Relaxed crystal structures

Ba7Ca2Mn3V2O20 (R-3m), relaxed in r2SCAN+U:
{"group": "R-3m", "cell": {"a": 5.839, "c": 51.516}, "sites": [["Ba", "3a", 0, 0, 0], ["Ba", "6c", 0, 0, 0.1456], ["Ba", "6c", 0, 0, 0.2264], ["Ba", "6c", 0, 0, 0.3885], ["Ca", "6c", 0, 0, 0.0746], ["Mn", "3b", 0, 0, 0.5], ["Mn", "6c", 0, 0, 0.451], ["V", "6c", 0, 0, 0.3029], ["O", "6c", 0, 0, 0.3355], ["O", "18h", 0.1462, 0.8538, 0.4768], ["O", "18h", 0.1527, 0.8473, 0.5689], ["O", "18h", 0.1594, 0.8406, 0.7088]]}

Sr7Ca2Mn3V2O20 (C2/m), relaxed in r2SCAN+U:
{"group": "C2/m", "cell": {"a": 9.855, "b": 5.697, "c": 17.07, "beta": 102.06}, "sites": [["Sr", "2a", 0, 0, 0], ["Sr", "4i", 0.147, 0, 0.4369], ["Sr", "4i", 0.2195, 0, 0.6742], ["Sr", "4i", 0.4114, 0, 0.1657], ["Ca", "4i", 0.0887, 0, 0.218], ["Mn", "2d", 0, 0.5, 0.5], ["Mn", "4i", 0.4685, 0, 0.351], ["V", "4i", 0.3006, 0, 0.9168], ["O", "4i", 0.1264, 0, 0.8746], ["O", "4i", 0.3015, 0, 0.2809], ["O", "4i", 0.3265, 0, 0.0174], ["O", "4i", 0.3601, 0, 0.562], ["O", "8j", 0.0383, 0.2712, 0.2953], ["O", "8j", 0.0904, 0.2736, 0.574], ["O", "8j", 0.1224, 0.2606, 0.1165]]}

Ba7Mg2Mn3V2O20 (R-3m), relaxed in r2SCAN+U:
{"group": "R-3m", "cell": {"a": 5.729, "c": 50.467}, "sites": [["Ba", "3a", 0, 0, 0], ["Ba", "6c", 0, 0, 0.1447], ["Ba", "6c", 0, 0, 0.2292], ["Ba", "6c", 0, 0, 0.3878], ["Mg", "6c", 0, 0, 0.0765], ["Mn", "3b", 0, 0, 0.5], ["Mn", "6c", 0, 0, 0.45], ["V", "6c", 0, 0, 0.3004], ["O", "6c", 0, 0, 0.3338], ["O", "18h", 0.1471, 0.8529, 0.476], ["O", "18h", 0.1591, 0.8409, 0.5704], ["O", "18h", 0.1629, 0.8371, 0.7115]]}

Ra7Ca2Mn3V2O20 (R-3m), relaxed in r2SCAN+U:
{"group": "R-3m", "cell": {"a": 5.942, "c": 52.205}, "sites": [["Ra", "3a", 0, 0, 0], ["Ra", "6c", 0, 0, 0.1458], ["Ra", "6c", 0, 0, 0.2271], ["Ra", "6c", 0, 0, 0.3883], ["Ca", "6c", 0, 0, 0.0757], ["Mn", "3b", 0, 0, 0.5], ["Mn", "6c", 0, 0, 0.4513], ["V", "6c", 0, 0, 0.3015], ["O", "6c", 0, 0, 0.3337], ["O", "18h", 0.143, 0.857, 0.4768], ["O", "18h", 0.1521, 0.8479, 0.5685], ["O", "18h", 0.1574, 0.8426, 0.7099]]}

Ba7Ca2Mn3Nb2O20 (R-3m), relaxed in r2SCAN+U:
{"group": "R-3m", "cell": {"a": 5.898, "c": 52.116}, "sites": [["Ba", "3a", 0, 0, 0], ["Ba", "6c", 0, 0, 0.1457], ["Ba", "6c", 0, 0, 0.225], ["Ba", "6c", 0, 0, 0.3904], ["Ca", "6c", 0, 0, 0.0755], ["Mn", "3b", 0, 0, 0.5], ["Mn", "6c", 0, 0, 0.4516], ["Nb", "6c", 0, 0, 0.3035], ["O", "6c", 0, 0, 0.3388], ["O", "18h", 0.1453, 0.8547, 0.4771], ["O", "18h", 0.1524, 0.8476, 0.568], ["O", "18h", 0.1678, 0.8322, 0.7096]]}

Ba7Ca2Mn5O20 (R-3m), relaxed in r2SCAN+U:
{"group": "R-3m", "cell": {"a": 5.821, "c": 51.427}, "sites": [["Ba", "3a", 0, 0, 0], ["Ba", "6c", 0, 0, 0.1457], ["Ba", "6c", 0, 0, 0.2269], ["Ba", "6c", 0, 0, 0.3882], ["Ca", "6c", 0, 0, 0.0745], ["Mn", "3b", 0, 0, 0.5], ["Mn", "6c", 0, 0, 0.4509], ["Mn", "6c", 0, 0, 0.3029], ["O", "6c", 0, 0, 0.3351], ["O", "18h", 0.1465, 0.8535, 0.4767], ["O", "18h", 0.1528, 0.8472, 0.5691], ["O", "18h", 0.1578, 0.8422, 0.7089]]}
